Relaxed structures: GeS on Bi2Te2Se

In the stack, the two sheets are strained by up to about 3% to share a cell.

The stack (Bi20Ge20S20Se10Te20), relaxed in r2SCAN+rVV10:
90
Lattice="11.4731 0 0 -4.9117 14.0226 0 0 0 27.2471" pbc="T T F"
Te 4.109 1.394 7.018
Te 8.208 2.798 7.018
Te 0.833 4.199 7.018
Te 4.929 5.602 7.018
Te -2.445 7.001 7.017
Te 1.651 8.407 7.019
Te 5.75 9.805 7.017
Te -1.625 11.209 7.018
Te 2.473 12.612 7.018
Te -4.901 14.015 7.018
Bi 6.554 0.933 8.771
Bi 10.651 2.336 8.768
Bi 3.277 3.74 8.767
Bi 7.38 5.142 8.769
Bi -0.002 6.543 8.77
Bi 4.102 7.948 8.767
Bi -3.276 9.35 8.771
Bi 0.823 10.75 8.768
Bi 4.919 12.154 8.771
Bi -2.455 13.555 8.768
Se 9.018 0.458 10.619
Se 1.644 1.865 10.63
Se 5.738 3.267 10.628
Se -1.639 4.678 10.619
Se 2.459 6.073 10.625
Se 6.555 7.483 10.63
Se -0.824 8.88 10.626
Se 3.28 10.289 10.631
Se 7.381 11.677 10.627
Se 0.005 13.091 10.632
Bi 4.094 1.403 12.484
Bi 8.197 2.807 12.475
Bi 0.819 4.215 12.486
Bi 4.909 5.613 12.48
Bi -2.454 7.012 12.494
Bi 1.641 8.407 12.496
Bi 5.741 9.809 12.499
Bi -1.634 11.209 12.492
Bi 2.47 12.611 12.491
Bi -4.907 14.019 12.484
Te 6.558 0.955 14.237
Te 10.651 2.338 14.239
Te 3.257 3.757 14.242
Te 7.363 5.134 14.239
Te -2.467 13.559 14.245
Te -0.011 6.55 14.261
Te 4.077 7.945 14.258
Te 8.186 9.357 14.26
Te 0.816 10.75 14.257
Te 4.912 12.166 14.255
Ge 0.574 0.38 17.611
Ge 9.9 3.19 17.642
Ge 2.054 5.988 17.611
Ge -0.084 8.805 17.611
Ge 5.666 8.799 17.629
Ge -2.21 11.605 17.617
Ge 3.526 11.6 17.61
Ge 6.294 0.375 17.652
Ge 4.182 3.172 17.652
Ge 7.776 6.001 17.68
S 0.788 2.765 17.903
S 6.539 2.767 17.906
S -1.339 5.578 17.913
S 4.406 5.564 17.902
S 2.266 8.374 17.904
S 8.014 8.386 17.938
S 0.135 11.188 17.933
S 5.878 11.18 17.917
S -1.989 13.989 17.934
S 3.744 13.986 17.899
S 1.528 5.567 19.934
S -0.601 8.372 19.936
S 5.132 8.369 19.943
S -2.735 11.178 19.939
S 3.002 11.176 19.941
S -4.865 13.982 19.934
S 3.657 2.763 19.974
S 9.396 2.762 19.968
S 7.265 5.564 19.99
S 0.875 13.981 19.985
Ge 9.175 0.378 20.229
Ge 1.308 3.185 20.231
Ge 7.046 3.177 20.236
Ge -0.816 5.993 20.232
Ge 4.912 5.987 20.232
Ge -2.945 8.8 20.247
Ge 2.785 8.798 20.233
Ge 6.394 11.602 20.237
Ge 3.436 0.379 20.254
Ge 0.657 11.601 20.252
